Relaxed structures from a DFT study of one Ir atom on free-standing monolayer 1T-ZrS2 with two S vacancies, one in each face and as close as they can be

They can include metastable forms and reference structures, such as a clean host or a free molecule. Learned potentials proposed many of the starting structures, and made any amorphous part.

A slab (IrS30Zr16, net moment 3 μB), relaxed in r2SCAN+rVV10:
47
Lattice="14.7135 0 0 -7.3568 12.7423 0 0 0 17" pbc="T T F"
S -0.93 5.826 6.929
S 2.788 5.85 6.931
S 10.083 5.824 6.944
S -2.778 9.027 6.928
S -0.898 12.236 6.931
S 0.858 2.648 6.973
S 8.303 2.643 7.044
S 4.6 2.658 7.02
S 6.439 5.873 7.044
S 0.944 9.042 6.96
S -4.637 12.165 6.973
S 12.01 2.606 7.067
S 4.602 9.145 7.122
S 8.259 9.102 7.067
S 2.862 12.158 7.122
Zr -0.933 7.958 8.327
Zr 6.399 1.614 8.445
Zr 4.596 4.74 8.444
Zr 0.959 4.824 8.36
Zr 11.918 4.808 8.373
Zr 2.728 7.9 8.417
Zr 10.119 7.921 8.373
Zr -2.701 11.163 8.358
Zr 0.847 11.159 8.417
Zr 2.623 1.516 8.478
Zr 10.127 1.589 8.483
Zr 8.267 4.774 8.49
Zr 6.437 7.978 8.482
Zr -0.829 1.816 8.656
Zr -6.201 11.121 8.656
Zr 4.328 10.996 8.813
S -2.744 6.913 9.825
S 0.88 6.899 9.828
S -0.944 10.059 9.827
S 4.591 0.49 9.858
S 8.26 0.516 9.888
S 12.045 0.511 9.892
S 2.718 3.734 9.859
S 6.428 3.714 9.911
S 10.136 3.737 9.891
S 4.575 6.898 9.888
S 8.303 6.913 9.891
S 6.462 10.179 9.892
Ir 0.888 0.516 10.018
S -0.896 3.845 9.961
S -4.476 10.047 9.96
S 2.577 9.985 10.072

A slab (IrS30Zr16, net moment 3 μB), relaxed in r2SCAN+rVV10:
47
Lattice="14.7135 0 0 -7.3568 12.7423 0 0 0 17" pbc="T T F"
S 0.997 2.912 6.664
S 11.721 2.891 6.686
S 4.72 2.669 6.83
S 2.876 5.909 6.89
S -0.973 5.988 6.904
S 8.249 2.648 6.993
S 0.946 8.998 6.988
S 2.882 12.105 6.969
S 6.501 5.844 7.115
S 10.002 5.949 7.086
S 4.762 8.956 7.11
S -1.005 12.11 7.062
S -2.871 9.084 7.205
S -5.637 12.323 7.322
S 8.26 9.019 7.428
Zr -1.015 2.238 7.936
Zr 2.832 1.788 8.046
Ir 6.879 12.552 8.091
Zr 10.164 1.605 8.265
Zr 0.968 4.944 8.274
Zr 4.625 4.796 8.439
Zr -2.81 4.944 8.412
Zr 2.768 7.942 8.436
Zr 0.993 11.159 8.353
Zr 6.473 1.546 8.47
Zr -0.895 7.95 8.454
Zr 4.623 10.979 8.532
Zr 8.3 4.718 8.578
Zr 6.43 7.801 8.745
Zr -2.6 11.023 8.741
Zr 10.164 7.854 8.775
Zr 8.278 10.716 9.178
S 12.398 0.575 9.461
S 4.378 0.609 9.699
S 2.663 3.608 9.712
S 8.383 0.545 9.815
S -0.841 3.807 9.76
S 6.382 3.634 9.932
S 10.21 3.605 9.86
S 0.946 6.924 9.87
S 2.75 10.088 9.927
S 4.483 6.765 10.008
S -2.616 6.867 10.05
S -0.783 10.094 10.005
S 8.286 6.731 10.156
S 6.232 9.853 10.298
S -4.402 10.019 10.336

A slab (IrS30Zr16, net moment 3 μB), relaxed in r2SCAN+rVV10:
47
Lattice="14.7135 0 0 -7.3568 12.7423 0 0 0 17" pbc="T T F"
S 4.678 2.703 6.93
S 0.885 2.603 6.982
S 11.81 2.654 6.981
S -0.948 5.821 6.957
S 10.07 5.816 6.983
S 2.781 5.866 7.004
S 8.201 8.904 6.981
S -2.792 9.014 6.957
S 0.938 9.038 7.011
S -4.661 12.211 6.981
S -0.888 12.221 7.004
S 8.263 2.653 7.076
S 6.427 5.833 7.076
S 4.613 9.106 7.135
S 2.834 12.188 7.135
Zr 2.937 1.698 8.21
Zr -1.023 1.822 8.378
Zr 0.913 4.806 8.399
Zr 11.896 4.833 8.443
Zr 10.132 7.889 8.443
Zr -0.927 7.962 8.368
Zr -6.292 10.948 8.378
Zr -2.74 11.133 8.399
Zr 6.511 1.586 8.509
Zr 4.627 4.85 8.509
Zr 8.253 4.767 8.517
Zr 2.741 7.95 8.475
Zr 0.896 11.144 8.475
Zr 10.148 1.594 8.578
Zr 6.452 7.995 8.578
Zr 4.492 11.091 8.702
Ir 6.639 12.33 9.558
S 4.501 0.546 9.814
S 2.722 3.628 9.814
S -0.907 3.746 9.905
S 6.417 3.707 9.95
S 10.127 3.772 9.948
S -2.731 6.921 9.879
S 0.881 6.888 9.866
S 8.327 6.888 9.947
S -4.568 10.087 9.905
S -0.953 10.065 9.866
S 8.216 0.492 9.966
S 4.532 6.872 9.966
S 2.686 10.048 10.044
S 11.871 0.662 10.07
S 6.507 9.953 10.07

A slab (IrS30Zr16, net moment 1 μB), relaxed in r2SCAN+rVV10:
47
Lattice="14.7135 0 0 -7.3568 12.7423 0 0 0 17" pbc="T T F"
S 1.245 3.018 6.497
S 4.802 2.691 6.923
S 11.737 2.658 6.86
S -0.948 5.936 6.892
S 2.95 5.992 6.944
S 0.986 9.047 7.079
S 8.333 2.593 7.213
S 6.607 5.862 7.158
S 10.085 5.904 7.151
S -0.946 12.1 7.249
S -2.825 9.124 7.29
S 4.765 9.112 7.322
S 2.967 12.14 7.272
S 8.293 9.144 7.479
Zr -0.746 1.964 7.572
S 1.056 0.065 7.94
Zr 2.881 1.941 8.187
Zr 1.009 4.965 8.184
Zr -2.737 4.772 8.421
Zr 4.711 4.856 8.463
Zr -0.847 7.9 8.489
Zr 2.827 7.994 8.546
Zr 6.511 1.561 8.589
Zr 1.027 11.114 8.567
Zr 10.2 1.525 8.68
Zr 8.333 4.713 8.684
Zr 6.441 7.816 8.796
Zr 10.177 7.828 8.775
Zr -2.502 10.97 8.906
Zr 4.587 11.087 8.947
Zr 8.185 10.73 9.295
Ir 13.811 0.189 9.351
S -0.72 3.492 9.497
S 4.331 0.572 9.743
S 2.708 3.727 9.769
S 0.97 6.821 9.886
S 6.419 3.682 10.02
S 10.285 3.714 10.008
S -2.591 6.791 10.017
S 8.289 0.508 10.065
S 4.518 6.794 10.081
S 8.358 6.776 10.204
S -0.746 9.973 10.164
S 2.688 9.997 10.173
S 11.818 0.451 10.43
S -4.434 10.029 10.358
S 6.288 9.791 10.503
